Relaxed structures from a DFT study of these cases:
- MoOCl4 adsorbed on a full inhibitor layer of ethanol (bound by EtOH + OH* → C2H5O* + H2O; 5.4 per nm²) on amorphous Al2O3 with 7.2 OH per nm²
- the reaction [C2H5O]* + MoOCl4 → Cl* + [C2H5O]MoOCl3 at a full inhibitor layer of ethanol (bound by EtOH + OH* → C2H5O* + H2O; 5.4 per nm²) on amorphous Al2O3 with 7.2 OH per nm²
- the reaction O-H* + MoOCl4 → O-MoOCl3* + HCl at a full inhibitor layer of ethanol (bound by EtOH + OH* → C2H5O* + H2O; 5.4 per nm²) on amorphous Al2O3 with 7.2 OH per nm²
- MoOCl4 adsorbed on a full inhibitor layer of ethanol (bound by EtOH + OH* → C2H5O* + H2O; 5.4 per nm²), less one molecule per cell, on amorphous Al2O3 with 7.2 OH per nm²
- the reaction [C2H5O]* + MoOCl4 → Cl* + [C2H5O]MoOCl3 at a full inhibitor layer of ethanol (bound by EtOH + OH* → C2H5O* + H2O; 5.4 per nm²), less one molecule per cell, on amorphous Al2O3 with 7.2 OH per nm²
- the reaction O-H* + MoOCl4 → O-MoOCl3* + HCl at a full inhibitor layer of ethanol (bound by EtOH + OH* → C2H5O* + H2O; 5.4 per nm²), less one molecule per cell, on amorphous Al2O3 with 7.2 OH per nm²

They can include metastable forms and reference structures, such as a clean host or a free molecule. Learned potentials proposed many of the starting structures, and made any amorphous part.

A slab (Al36C12Cl4H38MoO62), relaxed in r2SCAN+rVV10 with the first 52 atoms held:
153
Lattice="10.3634 0 0 -0.0736 10.699 0 0 0 30" pbc="T T F"
H 0.559 4.656 6
H 9.607 0.713 6.199
H 5.632 10.403 6.731
O 0.467 5.129 6.829
O 9.748 10.666 6.761
H 9.216 6.821 7.071
O 5.081 10.394 7.52
H 5.85 3.325 7.611
H 1.074 0.032 7.696
O 8.667 6.339 7.703
O 9.895 2.857 7.856
O 7.309 9.059 7.923
O 7.394 1.112 8.008
O 5.21 2.731 8.013
O 2.407 3.369 8.13
Al 9.449 4.684 8.081
Al 1.776 5.05 8.104
O 2.843 6.349 8.106
Al 8.641 10.293 8.097
O 1.708 0.529 8.281
Al 1.059 2.227 8.485
Al 5.694 1.061 8.626
O 7.882 4.029 8.639
O 9.609 8.793 8.656
Al 8.473 2.212 8.85
Al 5.698 9.097 8.78
Al 8.071 7.672 8.858
O 3.776 9.044 9.201
Al 3.864 3.176 9.336
O 0.419 4.942 9.326
O 9.387 0.712 9.424
Al 3.141 7.388 9.432
O 4.031 1.361 9.509
O 6.329 7.542 9.528
Al 2.936 10.63 9.5
O 5.972 10.427 9.972
Al 6.879 4.149 10.114
O 0.801 2.328 10.245
O 5.134 4.168 10.174
Al 10.305 8.272 10.16
O 1.593 7.613 10.329
O 9.011 7.104 10.36
O 7.605 2.534 10.503
O 2.728 4.054 10.619
Al 0.226 0.58 10.739
O 4.096 6.629 10.674
Al 0.954 4.024 10.781
O 1.936 10.629 10.955
O 7.274 5.504 11.122
Al 5.875 6.843 11.183
O 9.971 9.604 11.252
Al 4.009 4.947 11.604
Al 5.88 10.112 11.639
Al 8.893 5.926 11.699
O 10.083 4.569 11.959
Al 8.001 1.814 12.094
Al 2.004 7.275 12.084
O 9.717 1.301 12.203
O 6.372 8.455 12.212
O 4.383 10.56 12.486
O 6.869 0.54 12.599
O 2.493 5.641 12.597
O 5.237 5.963 12.613
O 0.306 7.451 12.686
Al 2.55 10.42 12.692
O 4.484 3.575 12.752
Al 10.108 9.156 12.907
O 2.753 8.547 13.054
O 7.572 3.121 13.152
O 2.285 1.479 13.307
O 8.645 5.952 13.502
O 0.898 10.26 13.533
Al 0.358 1.245 13.73
Al 3.509 2.563 13.779
Al 5.99 3.363 13.771
Al 9.746 4.371 13.841
Al 7.094 8.538 13.901
Al 5.386 0.257 14.011
O 8.84 8.612 13.967
Al 2.288 5.417 14.337
Al 5.139 6.18 14.311
O 0.156 2.885 14.355
O 5.058 1.924 14.483
Al 9.971 7.07 14.453
O 0.589 5.537 14.572
O 6.509 7.155 14.788
O 6.61 10.005 14.831
O 2.92 3.837 14.925
O 6.015 4.736 14.905
O 3.516 6.628 14.869
Al 2.839 8.379 14.92
O 3.847 10.05 14.867
O 9.411 0.822 14.972
Al 7.636 5.634 15.047
O 1.004 8.064 15.193
O 8.622 4.176 15.327
Al 9.232 2.537 15.717
Al 8.058 0.031 15.753
H 3.72 10.258 15.805
O 8.872 6.725 15.911
H 0.924 8.258 16.139
O 7.594 1.713 16.285
C 2.746 3.438 16.333
H 1.927 2.719 16.376
H 3.688 2.97 16.631
H 5.995 2.949 16.654
O 2.924 8.591 16.7
H 1.478 5.074 16.901
H 5.26 0.595 17.08
H 3.221 5.385 17.146
H 4.96 8.787 17.08
O 8.363 9.688 17.067
C 6.633 2.251 17.198
O 10.153 2.634 17.214
C 2.433 4.633 17.191
H 9.815 5.397 17.184
C 9.274 6.348 17.23
C 4.042 8.353 17.517
H 10.287 9.097 17.525
H 9.941 7.117 17.629
H 4.239 7.27 17.595
H 10.08 0.116 17.666
H 7.408 5.395 17.738
C 5.812 1.158 17.839
C 9.532 9.838 17.836
H 7.163 2.823 17.964
C 8.044 6.215 18.097
H 7.468 7.143 18.084
H 2.331 4.309 18.226
H 6.443 0.452 18.383
H 5.086 1.581 18.535
C 9.715 2.571 18.537
H 8.944 1.795 18.665
O 5.115 4.569 18.716
H 9.236 3.523 18.83
H 3.649 10.005 18.848
C 3.821 8.927 18.902
H 8.316 5.975 19.127
H 1.034 1.39 19.195
C 9.245 9.641 19.311
H 2.945 8.467 19.364
C 0.499 2.295 19.494
H 1.207 3.123 19.505
H 4.688 8.748 19.543
H 8.806 8.657 19.487
H 8.538 10.393 19.67
H 10.162 9.723 19.899
Mo 5.052 4.557 20.371
H 0.125 2.157 20.511
Cl 3.062 5.638 20.772
Cl 7.001 3.432 20.863
Cl 3.956 2.626 20.952
Cl 6.088 6.452 21.119

A slab (Al36C12Cl4H38MoO62), relaxed in r2SCAN+rVV10 with the first 52 atoms held:
153
Lattice="10.3634 0 0 -0.0736 10.699 0 0 0 30" pbc="T T F"
H 0.559 4.656 6
H 9.607 0.713 6.199
H 5.632 10.403 6.731
O 0.467 5.129 6.829
O 9.748 10.666 6.761
H 9.216 6.821 7.071
O 5.081 10.394 7.52
H 5.85 3.325 7.611
H 1.074 0.032 7.696
O 8.667 6.339 7.703
O 9.895 2.857 7.856
O 7.309 9.059 7.923
O 7.394 1.112 8.008
O 5.21 2.731 8.013
O 2.407 3.369 8.13
Al 9.449 4.684 8.081
Al 1.776 5.05 8.104
O 2.843 6.349 8.106
Al 8.641 10.293 8.097
O 1.708 0.529 8.281
Al 1.059 2.227 8.485
Al 5.694 1.061 8.626
O 7.882 4.029 8.639
O 9.609 8.793 8.656
Al 8.473 2.212 8.85
Al 5.698 9.097 8.78
Al 8.071 7.672 8.858
O 3.776 9.044 9.201
Al 3.864 3.176 9.336
O 0.419 4.942 9.326
O 9.387 0.712 9.424
Al 3.141 7.388 9.432
O 4.031 1.361 9.509
O 6.329 7.542 9.528
Al 2.936 10.63 9.5
O 5.972 10.427 9.972
Al 6.879 4.149 10.114
O 0.801 2.328 10.245
O 5.134 4.168 10.174
Al 10.305 8.272 10.16
O 1.593 7.613 10.329
O 9.011 7.104 10.36
O 7.605 2.534 10.503
O 2.728 4.054 10.619
Al 0.226 0.58 10.739
O 4.096 6.629 10.674
Al 0.954 4.024 10.781
O 1.936 10.629 10.955
O 7.274 5.504 11.122
Al 5.875 6.843 11.183
O 9.971 9.604 11.252
Al 4.009 4.947 11.604
Al 5.879 10.114 11.638
Al 8.893 5.924 11.702
O 10.083 4.57 11.961
Al 8.002 1.818 12.096
Al 2.003 7.274 12.084
O 9.715 1.296 12.204
O 6.369 8.455 12.209
O 4.381 10.559 12.485
O 6.861 0.552 12.594
O 2.492 5.641 12.596
O 5.236 5.963 12.614
O 4.493 3.573 12.748
O 0.303 7.452 12.685
Al 2.549 10.42 12.692
Al 10.106 9.159 12.905
O 2.75 8.546 13.055
O 7.584 3.124 13.165
O 2.287 1.478 13.308
O 8.644 5.945 13.508
O 0.898 10.258 13.533
Al 0.353 1.239 13.734
Al 3.513 2.563 13.773
Al 5.996 3.36 13.775
Al 9.742 4.367 13.848
Al 7.09 8.534 13.898
Al 5.385 0.258 14.008
O 8.836 8.616 13.959
O 0.15 2.879 14.348
Al 2.286 5.418 14.336
Al 5.139 6.175 14.313
Al 9.97 7.074 14.446
O 5.059 1.925 14.484
O 0.588 5.539 14.573
O 6.505 7.153 14.789
O 6.61 10.005 14.815
O 2.929 3.842 14.919
O 6.019 4.733 14.912
O 3.515 6.628 14.87
Al 2.836 8.379 14.92
O 3.847 10.047 14.867
O 9.405 0.812 14.979
Al 7.64 5.631 15.06
O 0.997 8.069 15.198
O 8.638 4.179 15.358
Al 9.248 2.529 15.732
Al 8.046 0.028 15.76
H 3.725 10.259 15.805
O 8.859 6.757 15.891
H 0.917 8.259 16.144
O 7.598 1.716 16.292
C 2.817 3.449 16.334
H 2.067 2.658 16.395
H 3.803 3.075 16.622
O 2.916 8.586 16.7
H 6.178 3.101 16.819
H 5.045 0.905 16.939
H 1.408 4.96 16.889
H 3.113 5.446 17.117
H 4.939 8.855 17.105
O 8.226 9.68 17.103
O 10.231 2.538 17.178
C 2.402 4.62 17.182
C 9.246 6.554 17.246
C 6.696 2.248 17.267
H 10.012 5.773 17.291
C 4.027 8.401 17.536
H 4.257 7.324 17.639
H 9.662 7.491 17.628
H 7.641 5.19 17.694
C 5.708 1.212 17.75
H 7.261 6.916 17.987
H 6.218 0.327 18.136
H 7.28 2.625 18.113
C 8.036 6.148 18.055
H 10.024 9.839 18.113
H 2.344 4.31 18.225
C 8.96 10.101 18.232
H 9.007 0.497 18.329
C 10.145 2.874 18.524
H 5.09 1.625 18.55
H 10.28 3.963 18.658
O 5.153 4.707 18.713
H 3.553 10.063 18.825
H 1.833 2.333 18.936
H 9.15 2.649 18.943
C 3.762 8.994 18.906
H 8.295 6.004 19.106
H 0.671 1.064 19.305
C 0.837 2.142 19.338
H 2.894 8.514 19.363
H 8.499 8.393 19.48
C 8.42 9.48 19.506
H 4.621 8.856 19.567
H 7.366 9.735 19.642
H 0.822 2.471 20.381
Mo 5.078 4.73 20.368
H 8.975 9.843 20.375
Cl 3.03 5.706 20.733
Cl 7.085 3.739 20.921
Cl 4.102 2.758 21.011
Cl 6.015 6.699 21.054

A slab (Al36C12Cl4H38MoO62), relaxed in r2SCAN+rVV10 with the first 52 atoms held:
153
Lattice="10.3634 0 0 -0.0736 10.699 0 0 0 30" pbc="T T F"
H 0.559 4.656 6
H 9.607 0.713 6.199
H 5.632 10.403 6.731
O 0.467 5.129 6.829
O 9.748 10.666 6.761
H 9.216 6.821 7.071
O 5.081 10.394 7.52
H 5.85 3.325 7.611
H 1.074 0.032 7.696
O 8.667 6.339 7.703
O 9.895 2.857 7.856
O 7.309 9.059 7.923
O 7.394 1.112 8.008
O 5.21 2.731 8.013
O 2.407 3.369 8.13
Al 9.449 4.684 8.081
Al 1.776 5.05 8.104
O 2.843 6.349 8.106
Al 8.641 10.293 8.097
O 1.708 0.529 8.281
Al 1.059 2.227 8.485
Al 5.694 1.061 8.626
O 7.882 4.029 8.639
O 9.609 8.793 8.656
Al 8.473 2.212 8.85
Al 5.698 9.097 8.78
Al 8.071 7.672 8.858
O 3.776 9.044 9.201
Al 3.864 3.176 9.336
O 0.419 4.942 9.326
O 9.387 0.712 9.424
Al 3.141 7.388 9.432
O 4.031 1.361 9.509
O 6.329 7.542 9.528
Al 2.936 10.63 9.5
O 5.972 10.427 9.972
Al 6.879 4.149 10.114
O 0.801 2.328 10.245
O 5.134 4.168 10.174
Al 10.305 8.272 10.16
O 1.593 7.613 10.329
O 9.011 7.104 10.36
O 7.605 2.534 10.503
O 2.728 4.054 10.619
Al 0.226 0.58 10.739
O 4.096 6.629 10.674
Al 0.954 4.024 10.781
O 1.936 10.629 10.955
O 7.274 5.504 11.122
Al 5.875 6.843 11.183
O 9.971 9.604 11.252
Al 4.009 4.947 11.604
Al 5.881 10.111 11.636
Al 8.896 5.929 11.701
O 10.083 4.569 11.962
Al 8.002 1.813 12.093
Al 2 7.269 12.085
O 9.719 1.301 12.204
O 6.373 8.454 12.213
O 4.383 10.566 12.47
O 6.872 0.538 12.596
O 2.495 5.638 12.602
O 5.23 5.97 12.62
O 4.491 3.573 12.741
O 0.295 7.437 12.673
Al 2.553 10.415 12.689
Al 10.114 9.146 12.905
O 2.746 8.542 13.055
O 7.578 3.122 13.154
O 2.281 1.477 13.296
O 8.64 5.947 13.505
O 0.898 10.255 13.539
Al 0.363 1.246 13.727
Al 3.517 2.551 13.759
Al 5.992 3.364 13.766
Al 9.739 4.368 13.843
Al 7.094 8.535 13.901
Al 5.389 0.25 14.006
O 8.844 8.606 13.969
Al 2.284 5.405 14.34
Al 5.125 6.185 14.319
O 0.154 2.886 14.359
O 5.066 1.922 14.468
Al 9.96 7.063 14.457
O 0.587 5.541 14.574
O 6.502 7.154 14.789
O 6.624 10.004 14.828
O 3.875 10.051 14.841
O 2.916 3.818 14.905
O 6.005 4.736 14.905
O 3.494 6.629 14.895
Al 2.842 8.393 14.927
O 9.421 0.82 14.976
Al 7.625 5.629 15.048
O 0.987 8.065 15.199
O 8.616 4.172 15.333
Al 9.23 2.533 15.719
Al 8.069 0.022 15.75
H 3.842 10.139 15.815
O 8.856 6.72 15.913
H 0.741 8.617 15.953
O 7.598 1.696 16.293
H 1.913 2.639 16.301
C 2.725 3.367 16.294
H 3.666 2.894 16.59
H 5.933 2.855 16.625
O 3.045 8.78 16.658
H 1.438 4.973 16.897
O 8.418 9.672 17.047
H 5.361 0.449 17.136
C 6.609 2.212 17.191
O 10.144 2.623 17.225
C 2.395 4.531 17.181
H 3.18 5.286 17.157
H 9.797 5.409 17.204
C 9.248 6.356 17.238
H 9.908 7.132 17.633
H -0.025 9.1 17.553
H 10.111 0.125 17.668
H 7.375 5.404 17.731
C 2.897 8.061 17.847
C 9.569 9.842 17.835
C 5.85 1.096 17.87
H 7.109 2.838 17.934
H 3.697 7.309 17.943
H 1.944 7.502 17.86
C 8.012 6.222 18.096
H 7.438 7.151 18.084
H 2.29 4.181 18.207
H 6.516 0.471 18.469
H 5.075 1.501 18.524
C 9.668 2.584 18.537
H 8.902 1.801 18.658
O 5.031 4.465 18.69
H 9.167 3.536 18.792
H 2.173 9.765 18.947
C 2.953 9.005 19.033
H 8.277 5.979 19.127
H 3.92 9.514 19.061
H 0.983 1.445 19.275
C 9.258 9.65 19.307
C 0.423 2.346 19.537
H 8.813 8.667 19.475
H 1.116 3.186 19.558
H 8.548 10.405 19.651
H 10.165 9.73 19.912
H 2.818 8.467 19.974
Mo 4.962 4.495 20.344
H 0.016 2.221 20.543
Cl 2.924 5.501 20.724
Cl 6.957 3.48 20.88
Cl 3.944 2.537 20.966
Cl 5.902 6.468 21.01

A slab (Al36C12Cl4H38MoO62), relaxed in r2SCAN+rVV10 with the first 52 atoms held:
153
Lattice="10.3634 0 0 -0.0736 10.699 0 0 0 30" pbc="T T F"
H 0.559 4.656 6
H 9.607 0.713 6.199
H 5.632 10.403 6.731
O 0.467 5.129 6.829
O 9.748 10.666 6.761
H 9.216 6.821 7.071
O 5.081 10.394 7.52
H 5.85 3.325 7.611
H 1.074 0.032 7.696
O 8.667 6.339 7.703
O 9.895 2.857 7.856
O 7.309 9.059 7.923
O 7.394 1.112 8.008
O 5.21 2.731 8.013
O 2.407 3.369 8.13
Al 9.449 4.684 8.081
Al 1.776 5.05 8.104
O 2.843 6.349 8.106
Al 8.641 10.293 8.097
O 1.708 0.529 8.281
Al 1.059 2.227 8.485
Al 5.694 1.061 8.626
O 7.882 4.029 8.639
O 9.609 8.793 8.656
Al 8.473 2.212 8.85
Al 5.698 9.097 8.78
Al 8.071 7.672 8.858
O 3.776 9.044 9.201
Al 3.864 3.176 9.336
O 0.419 4.942 9.326
O 9.387 0.712 9.424
Al 3.141 7.388 9.432
O 4.031 1.361 9.509
O 6.329 7.542 9.528
Al 2.936 10.63 9.5
O 5.972 10.427 9.972
Al 6.879 4.149 10.114
O 0.801 2.328 10.245
O 5.134 4.168 10.174
Al 10.305 8.272 10.16
O 1.593 7.613 10.329
O 9.011 7.104 10.36
O 7.605 2.534 10.503
O 2.728 4.054 10.619
Al 0.226 0.58 10.739
O 4.096 6.629 10.674
Al 0.954 4.024 10.781
O 1.936 10.629 10.955
O 7.274 5.504 11.122
Al 5.875 6.843 11.183
O 9.971 9.604 11.252
Al 4.009 4.947 11.604
Al 5.88 10.111 11.638
Al 8.893 5.926 11.7
O 10.082 4.57 11.959
Al 8.001 1.813 12.094
Al 2.003 7.274 12.084
O 9.717 1.3 12.202
O 6.371 8.454 12.212
O 4.384 10.56 12.485
O 6.869 0.54 12.599
O 2.493 5.641 12.597
O 5.237 5.964 12.614
O 0.305 7.45 12.685
Al 2.551 10.419 12.692
O 4.485 3.575 12.751
Al 10.108 9.155 12.907
O 2.753 8.547 13.053
O 7.574 3.119 13.155
O 2.284 1.48 13.306
O 8.645 5.952 13.503
O 0.898 10.259 13.533
Al 0.359 1.244 13.729
Al 3.509 2.563 13.778
Al 5.99 3.363 13.771
Al 9.746 4.371 13.842
Al 7.094 8.537 13.899
Al 5.386 0.256 14.01
O 8.839 8.611 13.966
Al 2.288 5.417 14.338
Al 5.139 6.179 14.311
O 0.152 2.884 14.354
O 5.057 1.924 14.481
Al 9.971 7.069 14.453
O 0.589 5.536 14.571
O 6.509 7.154 14.788
O 6.609 10.002 14.83
O 2.92 3.837 14.923
O 6.015 4.736 14.905
O 3.516 6.629 14.869
Al 2.838 8.379 14.919
O 3.845 10.051 14.865
O 9.409 0.82 14.969
Al 7.635 5.635 15.051
O 1.003 8.063 15.191
O 8.622 4.177 15.33
Al 9.224 2.533 15.709
Al 8.056 0.03 15.751
H 3.716 10.262 15.803
O 8.872 6.726 15.912
H 0.927 8.252 16.138
O 7.59 1.712 16.278
C 2.744 3.434 16.331
H 1.923 2.717 16.371
H 5.986 2.944 16.648
H 3.684 2.962 16.628
O 2.918 8.594 16.698
H 1.488 5.081 16.899
H 5.258 0.588 17.073
H 4.949 8.791 17.102
O 8.367 9.693 17.068
C 6.625 2.247 17.193
O 10.15 2.62 17.21
C 2.437 4.627 17.192
H 3.233 5.371 17.156
H 9.811 5.401 17.19
C 9.272 6.353 17.233
C 4.026 8.352 17.527
H 10.292 9.104 17.525
H 9.942 7.121 17.629
H 4.223 7.269 17.601
H 10.087 0.123 17.655
H 7.396 5.416 17.736
C 5.808 1.151 17.832
C 9.538 9.846 17.834
H 7.153 2.821 17.959
C 8.042 6.227 18.1
H 7.475 7.16 18.093
H 2.326 4.301 18.224
H 6.441 0.447 18.376
H 5.082 1.572 18.53
C 9.705 2.582 18.532
H 8.922 1.817 18.664
O 5.123 4.575 18.705
H 9.23 3.543 18.802
C 3.788 8.917 18.913
H 3.617 9.995 18.863
H 8.31 5.978 19.128
H 1.002 1.392 19.227
C 9.253 9.659 19.31
H 2.906 8.453 19.361
C 0.477 2.31 19.502
H 1.196 3.129 19.506
H 8.805 8.68 19.492
H 4.645 8.731 19.564
H 8.555 10.42 19.669
H 10.173 9.735 19.895
Mo 5.046 4.544 20.36
H 0.091 2.197 20.518
Cl 3.049 5.621 20.758
Cl 3.948 2.606 20.922
Cl 6.997 3.416 20.858
Cl 6.077 6.433 21.139

A slab (Al36C12H38O61), relaxed in r2SCAN+rVV10 with the first 52 atoms held:
147
Lattice="10.3634 0 0 -0.0736 10.699 0 0 0 27.5" pbc="T T F"
H 0.559 4.656 6
H 9.607 0.713 6.199
H 5.632 10.403 6.731
O 0.467 5.129 6.829
O 9.748 10.666 6.761
H 9.216 6.821 7.071
O 5.081 10.394 7.52
H 5.85 3.325 7.611
H 1.074 0.032 7.696
O 8.667 6.339 7.703
O 9.895 2.857 7.856
O 7.309 9.059 7.923
O 7.394 1.112 8.008
O 5.21 2.731 8.013
O 2.407 3.369 8.13
Al 9.449 4.684 8.081
Al 1.776 5.05 8.104
O 2.843 6.349 8.106
Al 8.641 10.293 8.097
O 1.708 0.529 8.281
Al 1.059 2.227 8.485
Al 5.694 1.061 8.626
O 7.882 4.029 8.639
O 9.609 8.793 8.656
Al 8.473 2.212 8.85
Al 5.698 9.097 8.78
Al 8.071 7.672 8.858
O 3.776 9.044 9.201
Al 3.864 3.176 9.336
O 0.419 4.942 9.326
O 9.387 0.712 9.424
Al 3.141 7.388 9.432
O 4.031 1.361 9.509
O 6.329 7.542 9.528
Al 2.936 10.63 9.5
O 5.972 10.427 9.972
Al 6.879 4.149 10.114
O 0.801 2.328 10.245
O 5.134 4.168 10.174
Al 10.305 8.272 10.16
O 1.593 7.613 10.329
O 9.011 7.104 10.36
O 7.605 2.534 10.503
O 2.728 4.054 10.619
Al 0.226 0.58 10.739
O 4.096 6.629 10.674
Al 0.954 4.024 10.781
O 1.936 10.629 10.955
O 7.274 5.504 11.122
Al 5.875 6.843 11.183
O 9.971 9.604 11.252
Al 4.009 4.947 11.604
Al 5.872 10.115 11.638
Al 8.891 5.923 11.708
O 10.099 4.585 11.974
Al 7.994 1.822 12.097
Al 2.016 7.288 12.097
O 9.707 1.304 12.2
O 6.382 8.458 12.207
O 4.366 10.561 12.482
O 6.854 0.557 12.584
O 2.476 5.633 12.572
O 5.24 5.957 12.603
O 0.336 7.473 12.739
Al 2.532 10.416 12.692
O 4.486 3.581 12.752
Al 10.1 9.16 12.907
O 2.773 8.549 13.083
O 7.581 3.13 13.162
O 2.272 1.475 13.296
O 8.678 5.97 13.518
O 0.874 10.275 13.526
Al 0.324 1.255 13.734
Al 3.513 2.542 13.752
Al 5.995 3.352 13.774
Al 9.765 4.409 13.872
Al 7.106 8.543 13.896
Al 5.363 0.246 14.006
O 8.859 8.631 14.006
Al 2.297 5.377 14.303
Al 5.15 6.16 14.296
O 0.139 2.897 14.358
O 5.053 1.919 14.462
Al 10.042 7.127 14.537
O 0.623 5.571 14.635
O 3.516 6.553 14.832
O 6.506 7.153 14.763
O 6.602 10.007 14.795
O 2.911 3.799 14.906
O 6.033 4.73 14.903
O 3.881 10.057 14.91
O 9.357 0.842 14.99
Al 7.649 5.657 15.035
Al 2.942 8.346 14.959
O 1.087 8.175 15.324
O 8.651 4.222 15.367
Al 9.194 2.558 15.735
H 1.493 0.062 15.821
Al 7.971 0.092 15.764
O 8.844 6.782 15.92
H 4.047 10.038 15.87
O 7.476 1.775 16.21
C 2.713 3.367 16.291
H 3.302 2.452 16.416
H 1.659 3.12 16.413
C 0.666 8.868 16.548
H 9.946 8.955 16.486
H 5.781 2.844 16.652
O 3.519 8.402 16.653
C 1.268 10.244 16.768
H 4.235 4.684 17.064
H 3.752 7.572 17.065
C 6.473 2.162 17.151
H 2.586 5.34 17.17
O 7.995 9.808 17.169
H 0.65 0.158 17.345
O 10.035 2.435 17.254
C 3.189 4.431 17.251
C 8.868 6.582 17.333
H 2.219 10.181 17.293
H 5.906 1.266 17.432
H 6.882 5.692 17.404
H 0.927 8.223 17.391
H 9.407 5.656 17.554
H 6.928 7.462 17.607
C 7.442 6.53 17.845
H 9.386 7.414 17.804
H 0.607 4.133 17.962
H 7.611 3.717 18.094
C 0.059 3.245 18.315
H 3.095 4.062 18.273
C 7.05 2.826 18.378
H 8.996 0.428 18.471
C 8.481 10.121 18.451
H 9.295 9.425 18.712
H 1.806 2.054 18.776
H 7.721 2.162 18.921
H 9.553 3.636 18.867
H 7.427 6.369 18.925
H 6.24 3.13 19.046
H 6.659 0.027 19.299
C 0.931 2.465 19.286
H 6.946 9.012 19.493
C 7.386 10.011 19.497
H 0.373 1.625 19.703
H 1.268 3.099 20.11
H 7.785 10.214 20.494

A slab (Al36C12Cl4H38MoO62), relaxed in r2SCAN+rVV10 with the first 52 atoms held:
153
Lattice="10.3634 0 0 -0.0736 10.699 0 0 0 30" pbc="T T F"
H 0.559 4.656 6
H 9.607 0.713 6.199
H 5.632 10.403 6.731
O 0.467 5.129 6.829
O 9.748 10.666 6.761
H 9.216 6.821 7.071
O 5.081 10.394 7.52
H 5.85 3.325 7.611
H 1.074 0.032 7.696
O 8.667 6.339 7.703
O 9.895 2.857 7.856
O 7.309 9.059 7.923
O 7.394 1.112 8.008
O 5.21 2.731 8.013
O 2.407 3.369 8.13
Al 9.449 4.684 8.081
Al 1.776 5.05 8.104
O 2.843 6.349 8.106
Al 8.641 10.293 8.097
O 1.708 0.529 8.281
Al 1.059 2.227 8.485
Al 5.694 1.061 8.626
O 7.882 4.029 8.639
O 9.609 8.793 8.656
Al 8.473 2.212 8.85
Al 5.698 9.097 8.78
Al 8.071 7.672 8.858
O 3.776 9.044 9.201
Al 3.864 3.176 9.336
O 0.419 4.942 9.326
O 9.387 0.712 9.424
Al 3.141 7.388 9.432
O 4.031 1.361 9.509
O 6.329 7.542 9.528
Al 2.936 10.63 9.5
O 5.972 10.427 9.972
Al 6.879 4.149 10.114
O 0.801 2.328 10.245
O 5.134 4.168 10.174
Al 10.305 8.272 10.16
O 1.593 7.613 10.329
O 9.011 7.104 10.36
O 7.605 2.534 10.503
O 2.728 4.054 10.619
Al 0.226 0.58 10.739
O 4.096 6.629 10.674
Al 0.954 4.024 10.781
O 1.936 10.629 10.955
O 7.274 5.504 11.122
Al 5.875 6.843 11.183
O 9.971 9.604 11.252
Al 4.009 4.947 11.604
Al 5.861 10.11 11.641
Al 8.892 5.927 11.712
O 10.108 4.593 11.972
Al 7.985 1.82 12.101
Al 2.014 7.284 12.091
O 9.702 1.311 12.187
O 6.385 8.464 12.21
O 4.366 10.543 12.533
O 6.844 0.546 12.592
O 2.496 5.644 12.591
O 5.236 5.965 12.609
O 0.334 7.464 12.713
Al 2.525 10.425 12.669
O 4.485 3.585 12.781
Al 10.108 9.151 12.898
O 2.753 8.563 13.076
O 7.553 3.115 13.162
O 2.298 1.457 13.324
O 8.695 5.977 13.52
O 0.871 10.284 13.493
Al 0.318 1.261 13.723
Al 3.512 2.551 13.789
Al 5.992 3.345 13.82
Al 9.805 4.426 13.867
Al 7.127 8.556 13.898
Al 5.417 0.235 14.019
O 8.874 8.623 13.993
O 0.174 2.907 14.333
Al 2.327 5.397 14.326
Al 5.179 6.175 14.306
O 5.037 1.891 14.491
Al 10.023 7.127 14.517
O 0.649 5.599 14.634
O 6.55 7.152 14.743
O 6.66 10.019 14.824
O 9.346 0.859 14.943
O 2.925 3.823 14.933
O 6.047 4.742 14.926
O 3.541 6.611 14.853
Al 2.886 8.329 14.927
O 4.05 9.791 15.018
Al 7.675 5.66 15.067
O 8.682 4.22 15.325
O 1.063 8.216 15.278
H 1.733 0.107 15.568
Al 9.206 2.564 15.706
Al 7.997 0.137 15.806
O 8.879 6.771 15.943
H 4.355 9.821 15.937
O 7.474 1.827 16.174
H 9.911 9.24 16.211
C 2.675 3.418 16.329
H 1.617 3.171 16.415
C 0.607 9.084 16.382
H 3.265 2.512 16.491
C 1.317 10.42 16.526
H 0.695 0.458 16.928
H 4.927 1.12 16.881
O 3.091 8.216 16.86
H 6.232 3.24 17
H 4.156 4.765 17.142
H 2.492 5.407 17.143
O 10.044 2.402 17.209
O 8.139 9.917 17.232
H 2.173 10.381 17.198
C 6.691 2.29 17.287
C 3.102 4.509 17.276
H 10.269 6.076 17.309
C 9.28 6.549 17.309
H 0.713 8.512 17.3
Cl 5.778 8.118 17.611
C 5.635 1.286 17.697
H 8.223 4.692 17.672
H 9.358 7.527 17.783
H 6.082 0.331 17.978
H 7.365 2.489 18.125
C 8.284 5.705 18.067
H 7.295 6.166 18.054
H 0.347 4.051 18.26
H 2.959 4.172 18.304
C 10.325 3.031 18.426
Mo 3.655 8.224 18.533
H 9.765 10.02 18.494
C 8.697 10.28 18.479
H 8.725 0.669 18.62
H 5.072 1.663 18.553
H 1.901 2.086 18.673
H 9.411 3.147 19.028
O 3.511 9.814 19.02
H 8.587 5.629 19.113
C 0.974 2.235 19.233
Cl 1.769 7.159 19.345
H 0.582 1.248 19.481
H 8.058 8.497 19.53
C 8.015 9.582 19.639
H 6.964 9.864 19.721
H 1.214 2.753 20.164
Cl 5.766 3.944 20.15
H 5.388 5.188 20.221
Cl 4.753 7.243 20.413
H 8.514 9.854 20.572
